Relaxed point defects in Bi2HgO4 (P21/c)

Each is one defect in a periodic cell, named by the atoms that it adds and removes. Nearby atoms may have rearranged, and its site needn't be the most stable one. Unless it was free, the lattice is the bulk crystal's, which may come from another functional.

One O vacancy (Bi16Hg8O31, charge +2), relaxed in r2SCAN:
55
Lattice="7.8675 -5.702 -1.2807 7.8675 5.702 -1.2807 1.825 0 11.2155" pbc="T T T"
Hg 7.878 -5.57 -1.253
O 12.035 1.199 -0.241
O 12.222 -1.709 0.165
O 8.146 1.075 0.433
Bi 10.224 2.621 0.445
O 8.13 4.734 0.449
Bi 10.247 -2.852 0.489
O 8.216 -1.769 0.88
O 14.483 1.106 1.024
O 4.248 1.196 1.026
Bi 6.177 2.62 1.099
Bi 6.168 -2.85 1.156
O 4.189 -1.714 1.488
Bi 12.431 -0.088 1.576
O 10.495 1.05 1.902
Bi 8.436 -0.126 2.255
O 10.142 3.823 2.303
O 10.628 -1.765 2.352
Bi 8.464 5.503 2.42
O 6.38 1.053 2.573
O 6.851 3.819 2.836
Bi 4.435 -0.084 2.879
O 6.416 -1.753 3.039
O 2.313 1.09 2.985
Hg 10.501 2.816 4.044
Hg 10.659 -2.799 4.114
Hg 7.06 2.815 4.604
Hg 6.939 -2.796 4.718
O 14.912 -1.151 5.398
Bi 13.085 0.118 5.744
O 10.786 1.76 5.742
O 10.722 -3.874 5.84
O 11.222 -1.152 6.014
O 7.326 1.762 6.307
O 7.422 -3.874 6.375
Bi 9.139 -5.628 6.484
Bi 9.135 0.101 6.462
O 7.013 -1.144 6.712
Bi 5.159 0.121 7.033
O 13.346 1.738 7.17
O 3.321 -1.162 7.27
Bi 11.236 2.997 7.53
Bi 11.43 -2.656 7.552
O 13.326 -1.051 7.636
O 9.394 1.504 8.05
Bi 7.484 2.995 8.145
O 9.396 4.26 8.058
Bi 7.303 -2.656 8.224
O 9.424 -1.238 8.245
O 9.449 -4.404 8.301
O 5.376 1.741 8.469
O 5.508 -1.056 8.91
Hg 13.599 0.128 9.252
Hg 9.692 -0.044 9.914
Hg 5.768 0.126 10.525

One O vacancy (Bi16Hg8O31), loosely relaxed in r2SCAN:
55
Lattice="7.8675 -5.702 -1.2807 7.8675 5.702 -1.2807 1.825 0 11.2155" pbc="T T T"
Hg 14.911 0.269 -2.409
Hg 11.905 0.173 -1.929
O 12.05 1.298 -0.125
O 12.02 -1.54 0.023
Bi 10.149 -2.913 0.404
O 8.056 1.086 0.418
Bi 10.126 2.723 0.544
O 8.167 -1.805 0.855
O 14.59 1.027 1.02
O 8.208 3.99 1.043
Bi 6.106 -2.953 1.103
O 4.181 1.283 1.068
Bi 6.212 2.743 1.177
O 4.159 -1.551 1.285
Bi 12.32 -0.123 1.579
O 10.288 1.072 1.977
Bi 8.359 -0.113 2.244
O 10.666 -1.876 2.261
O 10.648 3.888 2.367
O 6.475 1.121 2.602
Bi 8.444 5.419 2.582
Bi 4.383 -0.114 2.824
O 2.079 0.951 2.873
O 6.198 -1.818 2.993
O 6.314 3.929 3.062
Hg 10.888 -2.902 3.993
Hg 10.861 2.827 4.084
Hg 6.684 -2.856 4.67
Hg 6.773 2.853 4.729
O 14.993 -1.092 5.443
O 11.149 -4.046 5.626
Bi 13.115 0.137 5.824
O 10.999 1.785 5.803
O 11.097 -1.261 5.952
O 7.105 -4.003 6.274
Bi 9.215 0.11 6.446
O 7.308 1.807 6.366
O 7.273 -1.209 6.601
Bi 5.312 0.138 7.069
O 3.421 -1.123 7.313
O 13.418 1.722 7.261
Bi 11.401 -2.754 7.485
Bi 1.356 0.055 7.644
Bi 11.323 3.067 7.595
O 13.281 -1.058 7.664
O 9.447 -4.056 7.766
O 9.455 1.615 8.018
O 9.482 4.392 8.019
Bi 7.479 -2.755 8.108
Bi 7.567 3.065 8.185
O 9.526 -1.159 8.252
O 5.503 1.728 8.511
O 5.688 -1.044 8.899
Hg 9.704 -0.003 9.915
Hg 5.831 0.165 10.544

One O vacancy (Bi16Hg8O31, charge +1, atomic moments summing to 0.7 μB), loosely relaxed in r2SCAN:
55
Lattice="7.8675 -5.702 -1.2807 7.8675 5.702 -1.2807 1.825 0 11.2155" pbc="T T T"
Hg 15.215 0.083 -2.44
O 12.099 1.298 -0.187
O 12.168 -1.577 0.046
O 8.12 1.092 0.406
Bi 10.228 -2.875 0.451
Bi 10.216 2.694 0.453
O 8.18 4.372 0.648
O 8.227 -1.782 0.908
O 14.589 1.064 0.989
O 4.226 1.283 1.05
Bi 6.168 -2.902 1.119
Bi 6.196 2.7 1.122
O 4.172 -1.585 1.323
Bi 12.419 -0.096 1.565
O 10.414 1.038 1.886
Bi 8.425 -0.08 2.233
O 10.778 -1.846 2.299
O 10.458 3.853 2.32
Bi 8.475 5.433 2.455
O 6.442 1.056 2.552
Bi 4.426 -0.103 2.837
O 2.2 1.043 2.932
O 6.234 -1.829 3.029
O 6.577 3.869 2.964
Hg 10.76 -2.833 4.073
Hg 10.692 2.813 4.053
Hg 6.808 -2.845 4.697
Hg 6.911 2.807 4.67
O 14.923 -1.165 5.407
O 10.776 -3.907 5.783
Bi 13.084 0.11 5.798
O 10.846 1.769 5.769
O 11.201 -1.176 6.037
O 7.322 -3.937 6.324
O 7.311 1.745 6.342
Bi 9.157 -5.63 6.466
Bi 9.152 0.109 6.455
O 7.078 -1.174 6.674
Bi 5.215 0.107 7.057
O 13.341 1.762 7.195
O 3.351 -1.152 7.313
Bi 11.383 -2.713 7.555
Bi 11.255 3.015 7.574
O 13.365 -1.04 7.669
O 9.424 1.537 8.033
O 9.43 -4.281 8.135
O 9.403 4.315 8.096
Bi 7.374 -2.711 8.184
O 9.421 -1.21 8.249
Bi 7.479 3.017 8.169
O 5.382 1.772 8.451
O 5.589 -1.018 8.922
Hg 13.795 0.177 9.265
Hg 9.681 -0.032 9.913
Hg 5.797 0.173 10.549

One O vacancy (Bi16Hg8O31, charge +2), relaxed in HSE06:
55
Lattice="7.8675 -5.702 -1.2807 7.8675 5.702 -1.2807 1.825 0 11.2155" pbc="T T T"
Hg 7.873 -5.592 -1.265
O 12.041 1.184 -0.236
O 12.228 -1.72 0.173
O 8.142 1.052 0.423
O 8.13 4.747 0.432
Bi 10.244 -2.856 0.523
Bi 10.244 2.612 0.465
O 8.221 -1.785 0.902
O 14.498 1.104 1.031
O 4.242 1.182 1.03
Bi 6.16 2.613 1.123
Bi 6.182 -2.855 1.189
O 4.186 -1.727 1.499
Bi 12.43 -0.096 1.559
O 10.506 1.034 1.892
Bi 8.429 -0.121 2.229
O 10.146 3.799 2.311
O 10.64 -1.78 2.354
Bi 8.459 5.487 2.389
O 6.364 1.04 2.567
O 6.849 3.797 2.842
Bi 4.428 -0.089 2.86
O 6.408 -1.765 3.044
O 2.298 1.09 2.993
Hg 10.52 2.818 4.047
Hg 10.673 -2.787 4.115
Hg 7.043 2.818 4.61
Hg 6.928 -2.782 4.722
O 14.915 -1.135 5.402
O 10.782 1.775 5.742
O 10.722 -3.857 5.826
Bi 13.092 0.122 5.767
O 11.239 -1.147 6.016
O 7.329 1.779 6.303
O 7.421 -3.854 6.36
Bi 9.14 -5.613 6.485
Bi 9.139 0.112 6.485
O 7 -1.136 6.718
Bi 5.16 0.124 7.058
O 13.357 1.76 7.161
O 3.322 -1.149 7.276
Bi 11.43 -2.654 7.528
Bi 11.224 3.004 7.509
O 13.324 -1.025 7.645
O 9.392 4.244 8.025
O 9.392 1.509 8.052
Bi 7.489 3.003 8.119
Bi 7.299 -2.654 8.201
O 9.443 -4.443 8.302
O 9.426 -1.225 8.25
O 5.365 1.762 8.465
O 5.517 -1.03 8.915
Hg 13.605 0.138 9.254
Hg 9.691 -0.045 9.908
Hg 5.764 0.136 10.528

One O vacancy (Bi16Hg8O31, charge +1, atomic moments summing to 0.7 μB), relaxed in HSE06:
55
Lattice="7.8675 -5.702 -1.2807 7.8675 5.702 -1.2807 1.825 0 11.2155" pbc="T T T"
Hg 15.326 0.089 -2.44
Hg 11.923 0.215 -1.936
O 12.118 1.3 -0.182
O 12.171 -1.57 0.032
O 8.114 1.05 0.39
Bi 10.214 -2.885 0.482
Bi 10.252 2.708 0.468
O 8.192 4.366 0.639
O 8.238 -1.824 0.983
O 14.638 1.069 0.998
O 4.198 1.292 1.063
Bi 6.167 2.706 1.138
Bi 6.194 -2.92 1.154
O 4.169 -1.574 1.309
Bi 12.39 -0.123 1.556
O 10.422 0.995 1.844
Bi 8.419 -0.065 2.204
O 10.827 -1.875 2.297
O 10.505 3.811 2.324
Bi 8.473 5.424 2.43
O 6.415 1.012 2.507
Bi 4.442 -0.122 2.818
O 2.152 1.048 2.935
O 6.554 3.821 2.968
O 6.181 -1.867 3.054
Hg 10.767 -2.831 4.072
Hg 10.695 2.813 4.063
Hg 6.811 -2.835 4.714
Hg 6.914 2.81 4.677
O 14.889 -1.154 5.416
O 10.743 -3.889 5.777
Bi 13.09 0.117 5.82
O 10.798 1.794 5.78
O 11.219 -1.172 6.017
O 7.382 -3.902 6.324
O 7.35 1.773 6.336
Bi 9.159 -5.603 6.455
Bi 9.156 0.117 6.486
O 7.043 -1.17 6.687
Bi 5.207 0.111 7.083
O 13.365 1.803 7.169
O 3.358 -1.134 7.314
Bi 11.39 -2.704 7.524
Bi 11.218 3.027 7.555
O 13.335 -0.975 7.693
O 9.385 4.263 8.019
O 9.42 1.522 8.056
Bi 7.489 3.027 8.143
O 9.467 -4.358 8.153
Bi 7.348 -2.703 8.174
O 9.429 -1.206 8.247
O 5.359 1.808 8.434
O 5.593 -0.97 8.94
Hg 9.686 -0.043 9.9
Hg 5.775 0.205 10.56

One O vacancy (Bi16Hg8O31), relaxed in HSE06:
55
Lattice="7.8675 -5.702 -1.2807 7.8675 5.702 -1.2807 1.825 0 11.2155" pbc="T T T"
Hg 14.958 0.281 -2.391
Hg 11.901 0.198 -1.925
O 12.077 1.296 -0.126
O 11.982 -1.529 0.017
Bi 10.14 -2.933 0.439
O 8.036 1.058 0.409
Bi 10.133 2.718 0.553
O 8.176 -1.833 0.879
O 14.627 1.021 1.021
Bi 6.12 -2.972 1.13
O 4.16 1.273 1.083
O 8.204 3.944 1.076
Bi 6.2 2.732 1.197
O 4.164 -1.55 1.279
Bi 12.283 -0.151 1.563
O 10.277 1.04 1.94
Bi 8.349 -0.113 2.217
O 10.685 -1.915 2.274
O 10.683 3.843 2.35
O 6.472 1.104 2.588
Bi 8.435 5.41 2.575
Bi 4.387 -0.139 2.807
O 2.037 0.928 2.879
O 6.18 -1.847 3.003
O 6.263 3.899 3.062
Hg 10.899 -2.902 4.012
Hg 10.857 2.826 4.079
Hg 6.687 -2.834 4.686
Hg 6.769 2.87 4.725
O 14.988 -1.054 5.464
O 11.153 -4.038 5.637
O 10.97 1.807 5.795
O 11.098 -1.268 5.944
Bi 13.132 0.15 5.852
O 7.117 -3.971 6.276
O 7.348 1.854 6.345
Bi 9.224 0.106 6.466
O 7.278 -1.197 6.616
Bi 5.313 0.146 7.101
O 3.432 -1.105 7.299
O 13.451 1.744 7.252
Bi 11.408 -2.745 7.469
Bi 1.359 0.082 7.631
Bi 11.301 3.078 7.563
O 9.444 -4.062 7.75
O 13.243 -1.004 7.685
O 9.451 1.614 8.025
O 9.484 4.366 7.951
Bi 7.486 -2.752 8.098
Bi 7.589 3.072 8.156
O 9.548 -1.149 8.253
O 5.509 1.755 8.508
O 5.683 -1.006 8.913
Hg 9.708 -0.006 9.907
Hg 5.809 0.184 10.553
